Relaxed surfaces of YCoGa3Ge (Cmcm)

Miller indices refer to the conventional cell with roughly a = 4.1 Å, b = 15.1 Å, c = 6.4 Å. A slab's termination, or an adsorbate's site, needn't be the most stable one. Unless it was free, the lattice is the bulk crystal's, which may come from another functional.

A (112) slab (10 Co, 30 Ga, 10 Ge and 10 Y atoms), relaxed in r2SCAN:
60
Lattice="7.826 0 0 -2.1514 10.252 0 0 0 26.8113" pbc="T T F"
Ga 2.939 9.747 7.822
Ga 4.035 4.026 8.01
Ge 6.279 2.047 8.111
Ga 6.712 4.834 8.315
Y 4.413 7.062 8.28
Ga 5.603 9.983 8.327
Co 4.102 1.644 8.377
Ge -0.571 7.645 8.376
Ga 1.557 5.776 8.523
Ga 0.368 10.239 8.609
Y 1.246 2.701 8.828
Co 1.575 8.129 8.896
Co 2.967 4.971 10.327
Ga 4.077 2.782 10.364
Ge 5.16 5.319 10.703
Ga 2.867 7.388 10.714
Y 5.507 0.117 10.752
Ga 5.685 8.146 10.784
Ga 6.762 2.994 10.892
Ge 0.506 0.613 10.991
Ga 0.584 8.929 10.994
Y 0.081 5.945 11.258
Co 2.668 1.134 11.357
Ga 1.722 3.432 11.656
Ga 2.912 5.728 12.67
Co 1.871 8.022 12.832
Ga 3.913 0.232 13.215
Ge 4.037 8.442 13.226
Y 4.531 3.205 13.255
Ga 6.75 0.992 13.406
Ga 5.675 6.118 13.406
Ga 1.761 1.751 13.596
Ge -0.514 3.793 13.585
Y -1.008 9.031 13.556
Co 1.652 4.214 13.979
Ga 0.611 6.507 14.142
Ga 1.801 8.804 15.155
Co 3.007 0.849 15.454
Y 3.442 6.29 15.554
Ge 5.169 1.371 15.82
Ga 2.939 3.307 15.817
Ga 4.588 9.241 15.919
Ga 5.664 4.09 16.027
Y 0.168 1.866 16.059
Ga 0.656 4.848 16.097
Ge 6.189 6.917 16.108
Ga -0.554 9.454 16.448
Co 0.556 7.265 16.484
Co 1.948 4.106 17.915
Y 2.277 9.535 17.983
Ga 3.155 1.997 18.202
Ga 1.966 6.46 18.289
Co 1.573 0.339 18.434
Ge 4.095 4.591 18.436
Ga 5.746 2.253 18.485
Y -0.89 5.174 18.532
Ga 4.637 7.402 18.496
Ge 5.071 10.189 18.7
Ga -0.512 8.21 18.801
Ga 0.584 2.488 18.99

A (010) slab (4 Co, 12 Ga, 4 Ge and 4 Y atoms), relaxed in r2SCAN:
24
Lattice="4.1033 0 0 0 6.5103 0 0 0 30.4045" pbc="T T F"
Ga 0 2.597 8.197
Ge 2.052 1.057 8.493
Y 2.052 4.772 9.44
Ga 0 0.466 10.423
Ga 0 3.047 10.728
Co 2.052 1.78 10.882
Co 0 5.092 11.865
Ga 2.052 6.349 12.28
Ga 2.052 3.718 12.381
Y 0 1.726 13.454
Ge 0 5.063 14.105
Ga 2.052 0.165 15.223
Ga 2.052 3.42 15.182
Ge 0 1.808 16.3
Y 0 4.981 16.951
Ga 2.052 0.462 18.024
Ga 2.052 3.094 18.125
Co 0 1.837 18.54
Co 2.052 5.036 19.522
Ga 0 6.302 19.676
Ga 0 3.721 19.982
Y 2.052 1.517 20.965
Ge 2.052 4.312 21.911
Ga 0 5.852 22.208

A (100) slab (10 Co, 30 Ga, 10 Ge and 10 Y atoms), relaxed in r2SCAN:
60
Lattice="6.5103 0 0 0 15.1045 0 0 0 23.5066" pbc="T T F"
Ga 0.302 2.814 7.545
Ga 2.953 2.814 7.545
Ge 4.883 6.435 7.502
Ge 1.628 8.67 7.502
Ga 3.557 12.291 7.545
Ga 6.208 12.291 7.545
Ga 0 0 7.591
Ga 3.255 0 7.591
Y 1.628 5.703 7.725
Y 4.883 9.401 7.725
Co 4.883 4.213 7.76
Co 1.628 10.891 7.76
Ge 1.628 1.1 9.574
Ga 0 7.552 9.593
Ga 3.255 7.552 9.593
Ge 4.883 14.004 9.574
Y 4.883 1.83 9.732
Ga 3.58 4.716 9.713
Ga 6.186 4.716 9.713
Ga 0.325 10.388 9.713
Ga 2.931 10.388 9.713
Y 1.628 13.275 9.732
Co 1.628 3.344 9.75
Co 4.883 11.76 9.75
Ga 0 0 11.753
Ga 3.255 0 11.753
Ga 0.333 2.862 11.753
Ga 2.923 2.862 11.753
Co 4.883 4.232 11.753
Y 1.628 5.798 11.753
Ge 4.883 6.465 11.753
Ge 1.628 8.64 11.753
Y 4.883 9.307 11.753
Co 1.628 10.872 11.753
Ga 3.588 12.242 11.753
Ga 6.178 12.242 11.753
Y 4.883 1.83 13.774
Co 1.628 3.344 13.756
Ga 3.58 4.716 13.793
Ga 6.186 4.716 13.793
Ga 0.325 10.388 13.793
Ga 2.931 10.388 13.793
Co 4.883 11.76 13.756
Y 1.628 13.275 13.774
Ge 1.628 1.1 13.932
Ga 0 7.552 13.914
Ga 3.255 7.552 13.914
Ge 4.883 14.004 13.932
Co 4.883 4.213 15.747
Co 1.628 10.891 15.747
Y 1.628 5.703 15.782
Y 4.883 9.401 15.782
Ga 0 0 15.916
Ga 3.255 0 15.916
Ga 0.302 2.814 15.961
Ga 2.953 2.814 15.961
Ge 4.883 6.435 16.005
Ge 1.628 8.67 16.005
Ga 3.557 12.291 15.961
Ga 6.208 12.291 15.961

A (111) slab (16 Co, 48 Ga, 16 Ge and 16 Y atoms), relaxed in r2SCAN:
96
Lattice="7.826 0 0 -2.1514 15.2399 0 0 0 28.8325" pbc="T T F"
Ga 0.175 3.066 7.573
Ga 2.721 3.368 8.182
Ga 1.886 11.136 8.229
Y 5.489 4.768 8.315
Y 4.536 12.471 8.395
Ga 3.946 7.506 8.557
Ga 2.913 15.144 8.568
Ge 0.532 5.415 8.684
Ge -0.48 12.942 8.661
Co 2.715 5.605 9.24
Co 1.677 13.241 9.25
Ga 6.735 7.496 9.317
Ga -2.082 15.133 9.305
Co 4.106 1.957 9.482
Co 2.983 9.555 9.471
Ge 6.343 2.1 9.595
Ge 5.2 9.717 9.73
Ga 2.681 0.098 9.893
Ga 1.57 7.71 9.928
Ga 3.955 4.129 10.649
Y 0.082 10.251 10.604
Y 1.19 2.582 10.68
Ga 2.936 11.767 10.682
Ga 6.775 4.787 11.02
Ga 5.736 12.458 11.05
Ga 1.666 5.497 11.458
Ga 0.625 13.133 11.462
Y 4.439 6.966 11.556
Y 3.399 14.614 11.562
Ga 3.999 1.911 11.907
Ga 2.895 9.529 11.903
Ge -0.571 7.373 12.063
Ge -1.628 15.008 12.099
Co 2.683 0.071 12.618
Ga 6.732 2.077 12.63
Co 1.582 7.689 12.608
Ga 5.656 9.69 12.62
Co 2.979 4.033 12.864
Co 1.918 11.643 12.871
Ge 5.146 4.318 13.361
Ge 4.082 11.935 13.378
Ga 1.69 2.153 13.531
Ga 0.592 9.771 13.502
Y 0.102 4.705 13.964
Ga 2.885 6.234 13.965
Y -0.953 12.333 13.964
Ga 1.838 13.853 13.973
Ga 5.668 6.891 14.412
Ga 4.605 14.522 14.421
Y 4.497 1.468 14.869
Ga 0.609 7.56 14.859
Y 3.401 9.081 14.868
Ga -0.438 15.179 14.868
Ga 2.908 4.021 15.301
Ga 1.856 11.642 15.331
Ge 7.279 1.855 15.471
Ge 6.191 9.478 15.454
Co 1.62 2.14 15.968
Co 0.53 9.77 15.961
Ga 5.693 4.096 16.203
Co 1.916 6.102 16.215
Ga 4.617 11.723 16.213
Co 0.865 13.724 16.224
Ge 4.075 6.405 16.733
Ge 3.019 14.04 16.77
Ga 0.6 4.262 16.926
Ga -0.447 11.884 16.93
Y -0.952 6.799 17.271
Y -1.992 14.447 17.276
Ga 2.933 0.677 17.375
Ga 1.822 8.28 17.37
Ga 5.65 1.386 17.813
Ga 4.538 8.955 17.783
Ga 0.644 2.044 18.184
Y 3.409 3.591 18.153
Ga -0.488 9.646 18.151
Y 2.365 11.162 18.229
Ga 1.917 6.075 18.939
Ga 0.878 13.703 18.905
Ge 5.074 11.696 19.102
Ge 6.082 4.073 19.238
Co 0.493 4.217 19.35
Co -0.535 11.858 19.361
Ga 4.53 6.28 19.528
Ga 3.539 13.917 19.515
Co 1.883 0.568 19.592
Co 0.77 8.172 19.583
Ge 4.067 0.758 20.148
Ge 2.927 8.471 20.171
Ga -0.466 6.269 20.265
Ga -1.498 13.907 20.276
Y 5.737 8.943 20.438
Y 6.936 1.406 20.517
Ga 0.562 10.277 20.603
Ga 1.878 2.805 20.65
Ga 4.424 3.107 21.26
